Relaxed crystal structures

NaAgBi (P-6m2), relaxed in r2SCAN+rVV10:
{"group": "P-6m2", "cell": {"a": 4.951, "c": 3.468}, "sites": [["Na", "1a", 0, 0, 0], ["Ag", "1d", "1/3", "2/3", 0.5], ["Bi", "1f", "2/3", "1/3", 0.5]]}

NaBaBi (P-62m), relaxed in r2SCAN+rVV10:
{"group": "P-62m", "cell": {"a": 8.599, "c": 5.125}, "sites": [["Ba", "3g", 0.5811, 0, 0.5], ["Na", "3f", 0.2405, 0, 0], ["Bi", "1b", 0, 0, 0.5], ["Bi", "2c", "1/3", "2/3", 0]]}

BaAgBi (P63/mmc), relaxed in r2SCAN+rVV10:
{"group": "P6_3/mmc", "cell": {"a": 4.965, "c": 9.194}, "sites": [["Ba", "2a", 0, 0, 0], ["Ag", "2d", "1/3", "2/3", 0.75], ["Bi", "2c", "1/3", "2/3", 0.25]]}

LiSrBi (P63/mmc), relaxed in r2SCAN+rVV10:
{"group": "P6_3/mmc", "cell": {"a": 4.868, "c": 8.526}, "sites": [["Li", "2c", "1/3", "2/3", 0.25], ["Sr", "2a", 0, 0, 0], ["Bi", "2d", "1/3", "2/3", 0.75]]}

BaSrBi (I4/mmm), relaxed in r2SCAN+rVV10:
{"group": "I4/mmm", "cell": {"a": 5.213, "c": 18.569}, "sites": [["Sr", "4c", 0, 0.5, 0], ["Ba", "4e", 0, 0, 0.3239], ["Bi", "4e", 0, 0, 0.1308]]}

SrPdBi (F-43m), relaxed in r2SCAN+rVV10:
{"group": "F-43m", "cell": {"a": 6.953}, "sites": [["Bi", "4a", 0, 0, 0], ["Sr", "4b", 0.5, 0.5, 0.5], ["Pd", "4c", 0.25, 0.25, 0.25]]}

LiBaBi (P-62m), relaxed in r2SCAN+rVV10:
{"group": "P-62m", "cell": {"a": 8.304, "c": 5.047}, "sites": [["Ba", "3g", 0.5765, 0, 0.5], ["Li", "3f", 0.2378, 0, 0], ["Bi", "1b", 0, 0, 0.5], ["Bi", "2c", "1/3", "2/3", 0]]}

LiBaBi (P-6m2), relaxed in r2SCAN+rVV10:
{"group": "P-6m2", "cell": {"a": 4.876, "c": 4.845}, "sites": [["Ba", "1a", 0, 0, 0], ["Li", "1d", "1/3", "2/3", 0.5], ["Bi", "1f", "2/3", "1/3", 0.5]]}
